Relaxed structures from a DFT study of these cases:
- RuO4 adsorbed on a full inhibitor layer of benzotriazole (bound by benzotriazole + NH2* → C6H4N3* + NH3; 3.4 per nm²) on amorphous Si3N4 with 4.3 NH2 and 4.3 NH per nm²
- the reaction [C6H3N3]H* + RuO4 → [C6H3N3]ORuO2(OH)* at a full inhibitor layer of benzotriazole (bound by benzotriazole + NH2* → C6H4N3* + NH3; 3.4 per nm²) on amorphous Si3N4 with 4.3 NH2 and 4.3 NH per nm²
- the reaction RuO4 → RuO4* (in which the surface's Si-N bond parts) at a full inhibitor layer of benzotriazole (bound by benzotriazole + NH2* → C6H4N3* + NH3; 3.4 per nm²) on amorphous Si3N4 with 4.3 NH2 and 4.3 NH per nm²
- RuO4 adsorbed on a full inhibitor layer of benzotriazole (bound by benzotriazole + NH2* → C6H4N3* + NH3; 3.4 per nm²), less one molecule per cell, on amorphous Si3N4 with 4.3 NH2 and 4.3 NH per nm²
- the reaction [C6H3N3]H* + RuO4 → [C6H3N3]ORuO2(OH)* at a full inhibitor layer of benzotriazole (bound by benzotriazole + NH2* → C6H4N3* + NH3; 3.4 per nm²), less one molecule per cell, on amorphous Si3N4 with 4.3 NH2 and 4.3 NH per nm²
- the reaction RuO4 → RuO4* (in which the surface's Si-N bond parts) at a full inhibitor layer of benzotriazole (bound by benzotriazole + NH2* → C6H4N3* + NH3; 3.4 per nm²), less one molecule per cell, on amorphous Si3N4 with 4.3 NH2 and 4.3 NH per nm²

They can include metastable forms and reference structures, such as a clean host or a free molecule. Learned potentials proposed many of the starting structures, and made any amorphous part.

A slab (C18H34N52O4RuSi31), relaxed in r2SCAN+rVV10 with the first 39 atoms held:
140
Lattice="10.7284 0 0 0.5929 10.8538 0 0 0 27.5" pbc="T T F"
H 2.188 4.547 6
H 5.754 2.33 6.18
H 10.494 4.261 6.169
H 3.997 7.335 6.398
H 6.981 8.052 6.417
H 3.483 2.948 6.589
H 6.258 10.457 6.727
H 5.228 4.859 6.786
Si 1.007 4.577 6.898
H 1.956 8.568 7.009
H 10.335 1.802 7.178
N 3.734 6.919 7.282
Si 5.192 1.868 7.478
N 3.711 2.662 7.536
N 8.811 6.255 7.483
H 2.967 10.382 7.474
N 5.474 0.144 7.553
H 8.732 0.884 7.605
H 11.187 8.916 7.608
N 0.959 6.191 7.706
Si 7.428 7.49 7.714
N 8.138 0.096 7.828
Si 4.791 5.75 7.882
Si 2.231 7.385 7.867
N 10.335 8.554 8.019
N 1.193 3.546 8.275
Si 10.277 6.88 8.401
N 3.258 10.443 8.433
Si 10.619 2.415 8.501
N 6.178 6.616 8.522
Si 6.697 0.455 8.707
N 6.376 2.136 8.839
Si 2.889 3.427 8.774
Si 9.291 9.658 8.783
Si 8.696 4.95 8.914
N 7.897 8.588 8.904
N 9.094 3.269 8.985
N 3.942 4.813 9.137
N 2.371 7.853 9.543
Si 2.264 0.797 9.615
N 0.541 1.138 9.563
Si 3.484 9.262 9.635
Si 7.499 3.024 9.844
N 9.803 5.957 9.785
N 7.271 4.737 9.887
N 3.078 2.266 10
N 4.979 8.632 10.017
Si 6.636 8.924 10.036
Si 6.422 6.195 10.215
N 7.101 10.534 10.342
N 9.644 10.522 10.316
Si 3.928 5.101 10.823
N 3.429 10.566 10.806
Si 10.527 0.258 10.897
Si 1.954 7.08 11.105
N 7.045 7.59 11.085
N 5.012 6.292 11.242
N 2.296 5.346 11.264
Si 10.029 5.751 11.447
N 7.797 2.444 11.456
Si 8.419 10.358 11.515
Si 3.675 2.449 11.619
N 4.64 3.8 11.602
Si 4.689 7.944 11.634
N 0.965 9.676 11.615
N 11.097 7.06 11.748
N 10.517 4.118 11.837
N 3.028 7.999 12.14
N 4.745 1.267 12.239
N 10.496 1.353 12.271
Si 9.422 2.761 12.312
Si 1.443 4.23 12.292
Si 4.385 10.704 12.258
Si 10.636 8.577 12.443
N 8.952 8.871 12.366
H 5.076 4.049 12.484
N 8.691 5.998 12.477
Si 7.959 7.502 12.484
Si 6.46 1.777 12.57
N 2.217 2.706 12.567
N 5.275 9.273 12.597
N 7.389 0.39 12.911
Si 2.134 9.356 12.859
Si 1.288 1.379 13.178
H 8.63 5.413 13.303
N 2.939 10.831 13.308
H 5.655 9.199 13.542
H 7.863 10.673 13.74
N 6.196 2.87 13.847
N 9.023 3.183 13.916
N 1.479 5.032 13.921
N 0.859 8.797 13.877
H 6.917 3.493 14.185
N 7.222 7.461 14.164
H 5.318 2.892 14.341
H 9.683 3.816 14.367
N 2.638 5.421 14.432
H 8.78 2.432 14.55
N 0.397 5.246 14.67
H 0.934 8.162 14.658
N 6.825 8.542 14.845
N 0.872 1.75 14.887
N 7.292 6.333 14.872
N 10.589 1.154 15.52
N 1.672 2.518 15.627
C 2.299 5.944 15.628
C 0.889 5.834 15.778
O 5.18 1.159 16.145
C 6.911 6.697 16.108
C 6.599 8.084 16.089
H 4.164 6.621 16.516
O 7.423 2.661 16.629
C 3.09 6.539 16.624
C 10.723 1.584 16.787
C 1.126 2.445 16.853
C 10.963 6.318 16.923
H 9.888 6.233 17.035
C 6.136 8.742 17.241
H 5.852 9.786 17.212
H 7.092 4.896 17.308
C 6.818 5.944 17.292
Ru 6.079 1.93 17.35
C 2.433 7.01 17.737
H 9.107 0.632 17.894
C 9.946 1.316 17.929
C 1.025 6.903 17.884
C 1.496 3.076 18.053
O 5.151 3.116 18.115
H 2.344 3.75 18.093
C 6.384 6.609 18.414
C 6.044 7.988 18.386
O 6.617 0.778 18.467
H 3.004 7.485 18.526
H 0.567 7.298 18.782
C 10.323 1.944 19.095
C 0.716 2.811 19.156
H 6.289 6.07 19.348
H 5.701 8.456 19.302
H 9.753 1.769 19.999
H 0.959 3.278 20.103

A slab (C18H34N52O4RuSi31), relaxed in r2SCAN+rVV10 with the first 39 atoms held:
140
Lattice="10.7284 0 0 0.5929 10.8538 0 0 0 27.5" pbc="T T F"
H 2.188 4.547 6
H 5.754 2.33 6.18
H 10.494 4.261 6.169
H 3.997 7.335 6.398
H 6.981 8.052 6.417
H 3.483 2.948 6.589
H 6.258 10.457 6.727
H 5.228 4.859 6.786
Si 1.007 4.577 6.898
H 1.956 8.568 7.009
H 10.335 1.802 7.178
N 3.734 6.919 7.282
Si 5.192 1.868 7.478
N 3.711 2.662 7.536
N 8.811 6.255 7.483
H 2.967 10.382 7.474
N 5.474 0.144 7.553
H 8.732 0.884 7.605
H 11.187 8.916 7.608
N 0.959 6.191 7.706
Si 7.428 7.49 7.714
N 8.138 0.096 7.828
Si 4.791 5.75 7.882
Si 2.231 7.385 7.867
N 10.335 8.554 8.019
N 1.193 3.546 8.275
Si 10.277 6.88 8.401
N 3.258 10.443 8.433
Si 10.619 2.415 8.501
N 6.178 6.616 8.522
Si 6.697 0.455 8.707
N 6.376 2.136 8.839
Si 2.889 3.427 8.774
Si 9.291 9.658 8.783
Si 8.696 4.95 8.914
N 7.897 8.588 8.904
N 9.094 3.269 8.985
N 3.942 4.813 9.137
N 2.371 7.853 9.543
Si 2.264 0.799 9.616
N 0.541 1.137 9.561
Si 3.478 9.262 9.639
Si 7.499 3.024 9.846
N 9.81 5.953 9.781
N 7.27 4.737 9.886
N 3.074 2.269 10.006
N 4.977 8.645 10.034
Si 6.636 8.922 10.032
Si 6.417 6.192 10.21
N 7.098 10.532 10.342
N 9.639 10.519 10.316
Si 3.923 5.101 10.822
N 3.429 10.568 10.812
Si 10.523 0.257 10.893
Si 1.956 7.084 11.108
N 7.038 7.584 11.07
N 5.004 6.294 11.231
N 2.294 5.348 11.266
Si 10.042 5.749 11.443
N 7.794 2.448 11.459
Si 8.415 10.352 11.516
Si 3.675 2.451 11.625
N 4.636 3.805 11.611
Si 4.692 7.94 11.643
N 0.966 9.675 11.603
N 11.099 7.066 11.747
N 10.525 4.114 11.833
N 3.029 8.007 12.141
N 4.746 1.265 12.234
N 10.491 1.355 12.265
Si 9.418 2.764 12.306
Si 1.446 4.234 12.302
Si 4.391 10.703 12.266
Si 10.628 8.583 12.441
N 8.943 8.86 12.362
H 5.073 4.07 12.489
N 8.707 6.001 12.465
Si 7.95 7.492 12.466
Si 6.46 1.772 12.585
N 2.22 2.71 12.583
N 5.283 9.264 12.624
N 7.393 0.385 12.91
Si 2.127 9.363 12.858
Si 1.277 1.383 13.177
H 8.555 5.34 13.219
N 2.938 10.837 13.312
H 5.564 9.18 13.595
H 7.894 10.681 13.751
N 6.196 2.836 13.882
N 9.011 3.216 13.903
N 1.458 5.079 13.912
N 0.842 8.835 13.87
H 6.861 3.551 14.137
N 7.119 7.384 14.074
H 5.292 2.927 14.318
H 9.697 3.816 14.359
N 2.578 5.618 14.372
H 8.712 2.48 14.531
N 6.669 6.19 14.47
N 0.364 5.265 14.65
H 0.882 8.277 14.708
N 0.82 1.765 14.872
N 7.208 8.323 15.018
O 5.107 0.083 15.169
N 10.554 1.145 15.507
C 2.193 6.229 15.512
N 1.537 2.631 15.588
C 0.8 5.999 15.69
C 6.445 6.353 15.786
C 6.779 7.693 16.131
H 3.958 7.263 16.25
O 4.302 2.42 16.369
C 2.906 7.055 16.398
Ru 4.337 0.739 16.526
H 5.734 4.419 16.486
O 2.761 0.153 16.618
C 10.616 1.654 16.751
C 0.959 2.588 16.802
C 5.995 5.435 16.751
C 10.825 6.557 16.771
H 9.764 6.378 16.904
C 2.2 7.606 17.441
C 6.669 8.145 17.458
C 0.815 7.355 17.63
H 6.935 9.157 17.731
H 8.993 0.702 17.84
O 5.183 0.324 17.931
C 9.813 1.409 17.879
C 1.254 3.303 17.975
H 2.061 4.025 18.002
C 5.892 5.899 18.04
H 2.707 8.266 18.135
C 6.222 7.235 18.387
H 11.042 7.823 18.468
H 5.548 5.23 18.819
C 10.118 2.113 19.019
C 0.459 3.048 19.067
H 6.125 7.541 19.422
H 9.526 1.962 19.913
H 0.641 3.578 19.994

A slab (C18H34N52Si31), relaxed in r2SCAN+rVV10 with the first 39 atoms held:
135
Lattice="10.7284 0 0 0.5929 10.8538 0 0 0 27.5" pbc="T T F"
H 2.188 4.547 6
H 5.754 2.33 6.18
H 10.494 4.261 6.169
H 3.997 7.335 6.398
H 6.981 8.052 6.417
H 3.483 2.948 6.589
H 6.258 10.457 6.727
H 5.228 4.859 6.786
Si 1.007 4.577 6.898
H 1.956 8.568 7.009
H 10.335 1.802 7.178
N 3.734 6.919 7.282
Si 5.192 1.868 7.478
N 3.711 2.662 7.536
N 8.811 6.255 7.483
H 2.967 10.382 7.474
N 5.474 0.144 7.553
H 8.732 0.884 7.605
H 11.187 8.916 7.608
N 0.959 6.191 7.706
Si 7.428 7.49 7.714
N 8.138 0.096 7.828
Si 4.791 5.75 7.882
Si 2.231 7.385 7.867
N 10.335 8.554 8.019
N 1.193 3.546 8.275
Si 10.277 6.88 8.401
N 3.258 10.443 8.433
Si 10.619 2.415 8.501
N 6.178 6.616 8.522
Si 6.697 0.455 8.707
N 6.376 2.136 8.839
Si 2.889 3.427 8.774
Si 9.291 9.658 8.783
Si 8.696 4.95 8.914
N 7.897 8.588 8.904
N 9.094 3.269 8.985
N 3.942 4.813 9.137
N 2.371 7.853 9.543
Si 2.263 0.798 9.615
N 0.541 1.141 9.565
Si 3.481 9.263 9.636
Si 7.499 3.024 9.846
N 9.805 5.956 9.785
N 7.272 4.737 9.888
N 3.078 2.266 10
N 4.977 8.637 10.024
Si 6.635 8.923 10.033
Si 6.419 6.193 10.212
N 7.099 10.533 10.34
N 9.643 10.525 10.316
Si 3.928 5.099 10.824
N 3.426 10.566 10.807
Si 10.527 0.258 10.897
Si 1.955 7.081 11.106
N 7.041 7.588 11.079
N 5.01 6.292 11.24
N 2.296 5.346 11.266
Si 10.032 5.749 11.447
N 7.796 2.446 11.459
Si 8.417 10.357 11.512
Si 3.678 2.448 11.618
N 4.641 3.8 11.604
Si 4.69 7.942 11.635
N 0.965 9.674 11.607
N 10.517 4.114 11.835
N 11.098 7.059 11.751
N 3.028 8.002 12.139
N 4.745 1.264 12.24
N 10.497 1.351 12.278
Si 9.419 2.758 12.31
Si 1.443 4.227 12.291
Si 4.384 10.703 12.256
Si 10.633 8.579 12.439
N 8.95 8.867 12.36
H 5.086 4.04 12.485
N 8.698 6.002 12.48
Si 7.956 7.501 12.475
Si 6.46 1.777 12.581
N 2.22 2.706 12.566
N 5.276 9.27 12.606
N 7.39 0.385 12.908
Si 2.131 9.359 12.855
Si 1.291 1.38 13.181
H 8.581 5.373 13.267
N 2.94 10.83 13.31
H 5.621 9.194 13.559
H 7.877 10.666 13.737
N 6.188 2.851 13.864
N 9.013 3.183 13.914
N 1.457 5.048 13.917
N 0.85 8.817 13.874
N 7.179 7.456 14.13
H 6.895 3.495 14.188
H 5.319 2.86 14.373
H 9.694 3.797 14.363
N 2.58 5.565 14.392
H 8.783 2.416 14.533
N 0.367 5.204 14.668
N 7.014 6.28 14.737
H 0.917 8.201 14.67
N 0.905 1.777 14.895
N 6.962 8.537 14.889
N 10.613 1.235 15.559
N 1.74 2.542 15.603
C 2.203 6.124 15.561
C 0.811 5.893 15.736
C 6.662 6.608 15.992
C 6.621 8.026 16.088
H 3.988 7.079 16.352
C 2.933 6.881 16.492
C 10.776 1.7 16.811
C 1.207 2.523 16.837
C 10.848 6.392 16.853
H 6.408 4.711 17.02
H 9.787 6.211 16.984
C 6.377 5.79 17.1
C 6.276 8.662 17.293
H 6.231 9.741 17.366
C 2.24 7.371 17.573
C 0.853 7.128 17.754
H 9.119 0.871 17.947
C 10 1.502 17.967
C 1.608 3.182 18.013
H 2.474 3.833 18.022
C 6.056 6.43 18.272
H 2.761 7.976 18.306
C 6.003 7.846 18.365
H 11.091 7.546 18.624
C 10.412 2.147 19.108
C 0.834 2.98 19.13
H 5.826 5.844 19.154
H 5.736 8.291 19.316
H 9.844 2.027 20.023
H 1.098 3.474 20.057

A slab (C18H34N52O4RuSi31), relaxed in r2SCAN+rVV10 with the first 39 atoms held:
140
Lattice="10.7284 0 0 0.5929 10.8538 0 0 0 27.5" pbc="T T F"
H 2.188 4.547 6
H 5.754 2.33 6.18
H 10.494 4.261 6.169
H 3.997 7.335 6.398
H 6.981 8.052 6.417
H 3.483 2.948 6.589
H 6.258 10.457 6.727
H 5.228 4.859 6.786
Si 1.007 4.577 6.898
H 1.956 8.568 7.009
H 10.335 1.802 7.178
N 3.734 6.919 7.282
Si 5.192 1.868 7.478
N 3.711 2.662 7.536
N 8.811 6.255 7.483
H 2.967 10.382 7.474
N 5.474 0.144 7.553
H 8.732 0.884 7.605
H 11.187 8.916 7.608
N 0.959 6.191 7.706
Si 7.428 7.49 7.714
N 8.138 0.096 7.828
Si 4.791 5.75 7.882
Si 2.231 7.385 7.867
N 10.335 8.554 8.019
N 1.193 3.546 8.275
Si 10.277 6.88 8.401
N 3.258 10.443 8.433
Si 10.619 2.415 8.501
N 6.178 6.616 8.522
Si 6.697 0.455 8.707
N 6.376 2.136 8.839
Si 2.889 3.427 8.774
Si 9.291 9.658 8.783
Si 8.696 4.95 8.914
N 7.897 8.588 8.904
N 9.094 3.269 8.985
N 3.942 4.813 9.137
N 2.371 7.853 9.543
Si 2.264 0.797 9.614
N 0.542 1.14 9.563
Si 3.482 9.262 9.635
Si 7.499 3.024 9.846
N 9.805 5.956 9.786
N 7.272 4.738 9.888
N 3.078 2.265 10
N 4.977 8.635 10.021
Si 6.634 8.924 10.033
Si 6.42 6.194 10.213
N 7.099 10.533 10.34
N 9.643 10.527 10.314
Si 3.93 5.098 10.825
N 3.428 10.566 10.807
Si 10.528 0.258 10.894
Si 1.956 7.081 11.106
N 7.039 7.59 11.081
N 5.011 6.292 11.241
N 2.299 5.346 11.272
Si 10.03 5.749 11.448
N 7.798 2.447 11.46
Si 8.418 10.358 11.51
Si 3.68 2.448 11.618
N 4.643 3.799 11.602
Si 4.693 7.942 11.635
N 0.967 9.672 11.6
N 10.517 4.116 11.839
N 11.1 7.058 11.753
N 3.03 8 12.141
N 4.747 1.264 12.24
N 10.499 1.35 12.273
Si 9.421 2.755 12.311
Si 1.444 4.225 12.29
Si 4.386 10.704 12.257
Si 10.634 8.581 12.434
N 8.952 8.868 12.354
H 5.095 4.031 12.484
N 8.692 6.001 12.476
Si 7.956 7.503 12.476
Si 6.462 1.778 12.582
N 2.221 2.708 12.566
N 5.275 9.272 12.605
N 7.391 0.385 12.908
Si 2.133 9.362 12.85
Si 1.291 1.382 13.18
H 8.592 5.391 13.28
N 2.939 10.833 13.308
H 5.653 9.203 13.546
H 7.875 10.664 13.735
N 6.188 2.867 13.851
N 9.023 3.16 13.924
N 1.453 5.039 13.927
N 0.851 8.822 13.868
N 7.194 7.472 14.135
H 6.92 3.468 14.203
H 5.343 2.838 14.399
H 9.687 3.793 14.366
N 2.576 5.516 14.442
H 8.831 2.379 14.54
N 0.341 5.254 14.631
H 0.913 8.217 14.672
N 7.073 6.308 14.776
N 0.902 1.775 14.891
N 6.961 8.566 14.872
N 10.641 1.183 15.56
N 1.74 2.529 15.608
C 2.178 6.108 15.584
C 0.77 5.943 15.703
C 6.734 6.66 16.029
C 6.656 8.078 16.089
C 2.902 6.85 16.535
H 3.974 6.979 16.454
C 0.102 1.596 16.826
H 9.692 6.436 16.836
C 10.77 6.523 16.752
C 1.244 2.445 16.855
H 6.577 4.785 17.12
C 6.507 5.865 17.168
C 6.329 8.738 17.287
H 6.263 9.818 17.335
C 0.771 7.281 17.65
C 2.188 7.424 17.557
H 9.243 0.659 17.978
C 10.104 1.316 17.998
C 1.678 3.043 18.052
H 2.548 3.691 18.071
C 6.207 6.529 18.332
H 2.68 8.031 18.308
C 6.115 7.945 18.389
O 10.859 8.021 18.596
H 0.464 5.577 19.009
C 10.547 1.904 19.157
C 0.956 2.756 19.185
H 6.043 5.966 19.242
H 5.883 8.406 19.341
O 10.876 5.655 19.927
H 10.022 1.718 20.086
H 1.248 3.194 20.131
Ru 10.32 7.404 20.309
O 8.643 7.401 20.372
O 0.642 8.052 21.44

A slab (C18H34N52O4RuSi31), relaxed in r2SCAN+rVV10 with the first 39 atoms held:
140
Lattice="10.7284 0 0 0.5929 10.8538 0 0 0 27.5" pbc="T T F"
H 2.188 4.547 6
H 5.754 2.33 6.18
H 10.494 4.261 6.169
H 3.997 7.335 6.398
H 6.981 8.052 6.417
H 3.483 2.948 6.589
H 6.258 10.457 6.727
H 5.228 4.859 6.786
Si 1.007 4.577 6.898
H 1.956 8.568 7.009
H 10.335 1.802 7.178
N 3.734 6.919 7.282
Si 5.192 1.868 7.478
N 3.711 2.662 7.536
N 8.811 6.255 7.483
H 2.967 10.382 7.474
N 5.474 0.144 7.553
H 8.732 0.884 7.605
H 11.187 8.916 7.608
N 0.959 6.191 7.706
Si 7.428 7.49 7.714
N 8.138 0.096 7.828
Si 4.791 5.75 7.882
Si 2.231 7.385 7.867
N 10.335 8.554 8.019
N 1.193 3.546 8.275
Si 10.277 6.88 8.401
N 3.258 10.443 8.433
Si 10.619 2.415 8.501
N 6.178 6.616 8.522
Si 6.697 0.455 8.707
N 6.376 2.136 8.839
Si 2.889 3.427 8.774
Si 9.291 9.658 8.783
Si 8.696 4.95 8.914
N 7.897 8.588 8.904
N 9.094 3.269 8.985
N 3.942 4.813 9.137
N 2.371 7.853 9.543
Si 2.265 0.798 9.614
N 0.543 1.14 9.561
Si 3.483 9.262 9.635
Si 7.499 3.024 9.846
N 9.804 5.956 9.786
N 7.272 4.737 9.887
N 3.077 2.267 10.003
N 4.978 8.635 10.021
Si 6.635 8.924 10.033
Si 6.42 6.193 10.213
N 7.099 10.534 10.34
N 9.643 10.528 10.313
Si 3.929 5.098 10.824
N 3.429 10.566 10.806
Si 10.529 0.258 10.892
Si 1.956 7.081 11.106
N 7.039 7.59 11.081
N 5.01 6.292 11.241
N 2.298 5.346 11.272
Si 10.029 5.75 11.448
N 7.798 2.448 11.461
Si 8.418 10.36 11.509
Si 3.679 2.449 11.621
N 4.642 3.799 11.603
Si 4.692 7.942 11.634
N 0.969 9.672 11.597
N 10.517 4.116 11.84
N 11.099 7.058 11.751
N 3.03 8 12.141
N 4.747 1.265 12.242
N 10.501 1.35 12.269
Si 9.422 2.754 12.312
Si 1.443 4.227 12.293
Si 4.386 10.705 12.256
Si 10.635 8.582 12.432
N 8.953 8.869 12.352
H 5.094 4.033 12.485
N 8.69 6.001 12.475
Si 7.957 7.505 12.476
Si 6.463 1.778 12.582
N 2.221 2.709 12.573
N 5.275 9.272 12.603
Si 2.133 9.362 12.849
N 7.392 0.386 12.908
Si 1.29 1.381 13.181
H 8.603 5.4 13.287
N 2.94 10.833 13.307
H 5.652 9.203 13.546
H 7.873 10.662 13.733
N 6.19 2.868 13.851
N 9.028 3.154 13.927
N 1.45 5.045 13.926
N 0.851 8.823 13.865
N 7.201 7.481 14.138
H 6.922 3.469 14.203
H 5.346 2.841 14.4
H 9.688 3.789 14.372
N 2.575 5.509 14.446
H 8.83 2.374 14.541
N 0.335 5.279 14.62
H 0.908 8.226 14.675
N 7.082 6.322 14.788
N 0.88 1.758 14.89
N 6.97 8.58 14.867
N 10.639 1.111 15.538
N 1.658 2.558 15.623
C 2.178 6.113 15.582
C 0.766 5.969 15.691
C 6.747 6.683 16.039
C 6.668 8.102 16.089
C 2.905 6.852 16.533
H 3.98 6.963 16.46
C 10.767 6.569 16.729
C 10.78 1.532 16.808
H 9.687 6.499 16.806
C 1.142 2.446 16.859
H 6.591 4.818 17.147
C 6.521 5.898 17.185
C 6.342 8.772 17.282
H 6.276 9.852 17.32
C 2.192 7.446 17.543
C 0.772 7.326 17.625
H 9.231 0.496 17.926
C 10.048 1.207 17.964
C 1.513 3.069 18.065
H 2.342 3.767 18.102
C 6.222 6.571 18.344
H 2.686 8.053 18.293
C 6.129 7.988 18.39
O 10.863 8.083 18.559
H 0.437 5.642 18.998
C 10.43 1.82 19.132
C 0.783 2.741 19.182
H 6.057 6.016 19.258
H 5.896 8.457 19.338
O 10.876 5.737 19.923
H 9.9 1.6 20.05
H 1.027 3.198 20.133
Ru 10.35 7.497 20.291
O 8.675 7.519 20.384
O 0.7 8.153 21.391
